Relaxed structures: CuGa3As2Se2

In CuGa3As2Se2, one As atom in 8 was replaced by S, Ge or Bi. All runs used one cell of 32 atoms, in which the atoms and the lattice relaxed.

S substituting for As in CuGa3As2Se2 (P-4m2), 1 in 8, relaxed in r2SCAN:
32
Lattice="0 8.0044 0 -7.9725 0 0 3.9863 4.0022 11.233" pbc="T T T"
Cu -3.986 0.014 0.027
Cu -3.986 3.988 0.027
Se -6.002 3.995 1.347
Se -1.97 3.995 1.347
Se -6.002 8.011 1.347
Se -1.97 8.011 1.347
Ga -5.952 2.001 2.766
Ga -2.02 2.001 2.766
Ga -5.966 6.003 2.773
Ga -2.006 6.003 2.773
As -3.986 2.001 4.234
S 0 2.001 4.192
As -3.986 6.003 4.201
As 0 6.003 4.166
Ga -3.986 4.014 5.628
Ga 0 4.022 5.612
Ga -3.986 7.993 5.628
Ga 0 7.984 5.612
As -1.983 3.985 7.034
As 1.983 3.985 7.034
As -1.983 8.022 7.034
As 1.983 8.022 7.034
Ga -1.969 6.003 8.434
Ga 1.969 6.003 8.434
Ga -1.98 10.005 8.472
Ga 1.98 10.005 8.472
Se -3.986 6.003 9.858
Se 0 6.003 9.898
Se -3.986 10.005 9.897
Se 0 10.005 9.937
Cu -3.986 4.017 11.197
Cu -3.986 7.989 11.197

S substituting for As in CuGa3As2Se2 (P-4m2), 1 in 8, relaxed in PBEsol:
32
Lattice="0 7.9788 0 -7.9687 0 0 3.9844 3.9894 11.1597" pbc="T T T"
Cu -3.984 0.015 0.033
Cu -3.984 3.974 0.033
Se -6 3.981 1.304
Se -1.968 3.981 1.304
Se -6 7.987 1.304
Se -1.968 7.987 1.304
Ga -5.953 1.995 2.738
Ga -2.016 1.995 2.738
Ga -5.963 5.984 2.738
Ga -2.005 5.984 2.738
As 0 5.984 4.125
As -3.984 1.995 4.199
S 0 1.995 4.156
As -3.984 5.984 4.16
Ga -3.984 4.003 5.591
Ga 0 4.004 5.577
Ga -3.984 7.966 5.591
Ga 0 7.964 5.577
As -1.984 3.97 6.995
As 1.984 3.97 6.995
As -1.984 7.999 6.995
As 1.984 7.999 6.995
Ga -1.964 5.984 8.393
Ga 1.964 5.984 8.393
Ga -1.979 9.974 8.438
Ga 1.979 9.974 8.438
Se -3.984 5.984 9.815
Se 0 5.984 9.865
Se -3.984 9.974 9.864
Se 0 9.974 9.908
Cu -3.984 4.007 11.126
Cu -3.984 7.962 11.126

S substituting for As in CuGa3As2Se2 (P-4m2), 1 in 8, relaxed in HSE06:
32
Lattice="0 8.0226 0 -7.9891 0 0 3.9945 4.0113 11.32" pbc="T T T"
Cu -3.995 0.015 0.024
Cu -3.995 3.996 0.024
Se -6.015 4.008 1.391
Se -1.974 4.008 1.391
Se -6.015 8.026 1.391
Se -1.974 8.026 1.391
Ga -5.966 2.006 2.796
Ga -2.023 2.006 2.796
Ga -5.979 6.017 2.807
Ga -2.011 6.017 2.807
S 0 2.006 4.236
As -3.995 6.017 4.24
As 0 6.017 4.208
As -3.995 2.006 4.271
Ga -3.995 4.022 5.67
Ga 0 4.03 5.657
Ga -3.995 8.012 5.67
Ga 0 8.004 5.657
As -1.988 3.994 7.081
As 1.988 3.994 7.081
As -1.988 8.04 7.081
As 1.988 8.04 7.081
Ga -1.972 6.017 8.491
Ga 1.972 6.017 8.491
Ga -1.983 10.028 8.526
Ga 1.983 10.028 8.526
Se -3.995 6.017 9.901
Se 0 6.017 9.946
Se -3.995 10.028 9.94
Se 0 10.028 9.981
Cu -3.995 4.027 11.283
Cu -3.995 8.007 11.283

Ge substituting for As in CuGa3As2Se2 (P-4m2), 1 in 8, relaxed in r2SCAN:
32
Lattice="0 7.9694 0 -7.9291 0 0 3.9646 3.9847 11.3142" pbc="T T T"
Cu 0 4 0.027
Cu 0 7.954 0.027
Se -5.928 3.995 1.357
Se -2.002 3.995 1.357
Se -5.928 7.959 1.357
Se -2.002 7.959 1.357
Ga -5.995 1.992 2.828
Ga -1.934 1.992 2.828
Ga -5.958 5.977 2.829
Ga -1.971 5.977 2.829
As -3.965 1.992 4.203
Ge 0 1.992 4.245
As -3.965 5.977 4.234
As 0 5.977 4.258
Ga 0 3.95 5.635
Ga 0 8.004 5.635
Ga -3.965 3.974 5.651
Ga -3.965 7.98 5.651
As -1.981 4.001 7.089
As 1.981 4.001 7.089
As -1.981 7.953 7.089
As 1.981 7.953 7.089
Ga -2.005 5.977 8.508
Ga 2.005 5.977 8.508
Ga -1.993 9.962 8.469
Ga 1.993 9.962 8.469
Se 0 9.962 9.922
Se -3.965 5.977 10.002
Se 0 5.977 9.956
Se -3.965 9.962 9.952
Cu 0 7.98 11.288
Cu 0 11.944 11.288

Ge substituting for As in CuGa3As2Se2 (P-4m2), 1 in 8, relaxed in PBEsol:
32
Lattice="0 7.9519 0 -7.9167 0 0 3.9583 3.976 11.2393" pbc="T T T"
Cu 0 3.993 0.023
Cu 0 7.935 0.023
Se -5.919 3.986 1.318
Se -1.998 3.986 1.318
Se -5.919 7.942 1.318
Se -1.998 7.942 1.318
Ga -5.985 1.988 2.792
Ga -1.931 1.988 2.792
Ga -5.949 5.964 2.794
Ga -1.968 5.964 2.794
As -3.958 1.988 4.165
Ge 0 1.988 4.21
As -3.958 5.964 4.199
As 0 5.964 4.224
Ga 0 3.943 5.601
Ga -3.958 3.963 5.612
Ga -3.958 7.964 5.612
Ga 0 7.985 5.601
As -1.978 3.993 7.049
As 1.978 3.993 7.049
As -1.978 7.935 7.049
As 1.978 7.935 7.049
Ga -1.99 9.94 8.429
Ga 1.99 9.94 8.429
Ga -2.003 5.964 8.472
Ga 2.003 5.964 8.472
Se 0 5.964 9.921
Se -3.958 9.94 9.917
Se 0 9.94 9.886
Se -3.958 5.964 9.97
Cu 0 7.963 11.211
Cu 0 11.917 11.211

Ge substituting for As in CuGa3As2Se2 (P-4m2), 1 in 8, relaxed in HSE06:
32
Lattice="0 7.9764 0 -7.9447 0 0 3.9724 3.9882 11.4163" pbc="T T T"
Cu 0 4.007 0.021
Cu 0 7.957 0.021
Se -5.94 4 1.395
Se -2.005 4 1.395
Se -5.94 7.965 1.395
Se -2.005 7.965 1.395
Ga -6.004 1.994 2.842
Ga -1.941 1.994 2.842
Ga -5.968 5.982 2.862
Ga -1.977 5.982 2.862
As -3.972 1.994 4.256
Ge 0 1.994 4.301
As -3.972 5.982 4.277
As 0 5.982 4.299
Ga -3.972 3.982 5.703
Ga 0 3.963 5.698
Ga -3.972 7.983 5.703
Ga 0 8.002 5.698
As -1.987 4.006 7.149
As 1.987 4.006 7.149
As -1.987 7.959 7.149
As 1.987 7.959 7.149
Ga -1.997 9.971 8.541
Ga 1.997 9.971 8.541
Ga -2.008 5.982 8.585
Ga 2.008 5.982 8.585
Se 0 5.982 10.018
Se -3.972 9.971 10.011
Se 0 9.971 9.982
Se -3.972 5.982 10.063
Cu 0 7.99 11.385
Cu 0 11.951 11.385

Bi substituting for As in CuGa3As2Se2 (P-4m2), 1 in 8, relaxed in r2SCAN:
32
Lattice="0 8.0334 0 -8.0357 0 0 4.0178 4.0167 11.3087" pbc="T T T"
Cu 0 4.048 0.02
Cu 0 8.002 0.02
Se -5.997 4.055 1.312
Se -2.039 4.055 1.312
Se -5.997 7.995 1.312
Se -2.039 7.995 1.312
Ga -5.91 2.008 2.693
Ga -2.126 2.008 2.693
Ga -6.016 6.025 2.812
Ga -2.019 6.025 2.812
As -4.018 2.008 4.219
Bi 0 2.008 4.23
As -4.018 6.025 4.224
As 0 6.025 4.226
Ga -4.018 4.026 5.648
Ga -4.018 8.024 5.648
Ga 0 4.146 5.773
Ga 0 7.905 5.773
As -2.041 4.05 7.123
As 2.041 4.05 7.123
As -2.041 8 7.123
As 2.041 8 7.123
Ga -2.018 10.042 8.478
Ga 2.018 10.042 8.478
Ga -2.056 6.025 8.564
Ga 2.056 6.025 8.564
Se -4.018 10.042 9.94
Se 0 10.042 9.893
Se -4.018 6.025 10.046
Se 0 6.025 9.953
Cu 0 8.058 11.248
Cu 0 12.025 11.248

Bi substituting for As in CuGa3As2Se2 (P-4m2), 1 in 8, relaxed in PBEsol:
32
Lattice="0 8.026 0 -8.0208 0 0 4.0104 4.013 11.2362" pbc="T T T"
Cu 0 4.044 0.019
Cu 0 7.995 0.019
Se -5.987 4.051 1.272
Se -2.034 4.051 1.272
Se -5.987 7.988 1.272
Se -2.034 7.988 1.272
Ga -5.899 2.006 2.656
Ga -2.122 2.006 2.656
Ga -6.005 6.02 2.777
Ga -2.016 6.02 2.777
As -4.01 2.007 4.185
Bi 0 2.006 4.2
As -4.01 6.02 4.189
As 0 6.02 4.188
Ga -4.01 4.022 5.61
Ga -4.01 8.017 5.61
Ga 0 4.146 5.739
Ga 0 7.893 5.739
As -2.039 4.046 7.086
As 2.039 4.046 7.086
As -2.039 7.993 7.086
As 2.039 7.993 7.086
Ga -2.014 10.033 8.44
Ga 2.014 10.033 8.44
Ga -2.054 6.02 8.526
Ga 2.054 6.02 8.526
Se 0 6.02 9.919
Se -4.01 10.033 9.91
Se 0 10.033 9.861
Se -4.01 6.02 10.017
Cu 0 8.049 11.175
Cu 0 12.016 11.175

Bi substituting for As in CuGa3As2Se2 (P-4m2), 1 in 8, relaxed in HSE06:
32
Lattice="0 8.043 0 -8.0482 0 0 4.0241 4.0215 11.4017" pbc="T T T"
Cu 0 4.052 0.021
Cu 0 8.013 0.021
Se -6.005 4.058 1.356
Se -2.043 4.058 1.356
Se -6.005 8.006 1.356
Se -2.043 8.006 1.356
Ga -5.923 2.011 2.731
Ga -2.126 2.011 2.731
Ga -6.025 6.032 2.845
Ga -2.023 6.032 2.845
As -4.024 2.011 4.26
Bi 0 2.011 4.273
As -4.024 6.032 4.266
As 0 6.032 4.266
Ga -4.024 4.031 5.694
Ga -4.024 8.034 5.694
Ga 0 4.148 5.816
Ga 0 7.916 5.816
As -2.043 4.054 7.172
As 2.043 4.054 7.172
As -2.043 8.01 7.172
As 2.043 8.01 7.172
Ga -2.021 10.054 8.538
Ga 2.021 10.054 8.538
Ga -2.057 6.032 8.621
Ga 2.057 6.032 8.621
Se 0 10.054 9.945
Se 0 6.032 10.003
Se -4.024 10.054 9.989
Se -4.024 6.032 10.094
Cu 0 8.069 11.342
Cu 0 12.038 11.342
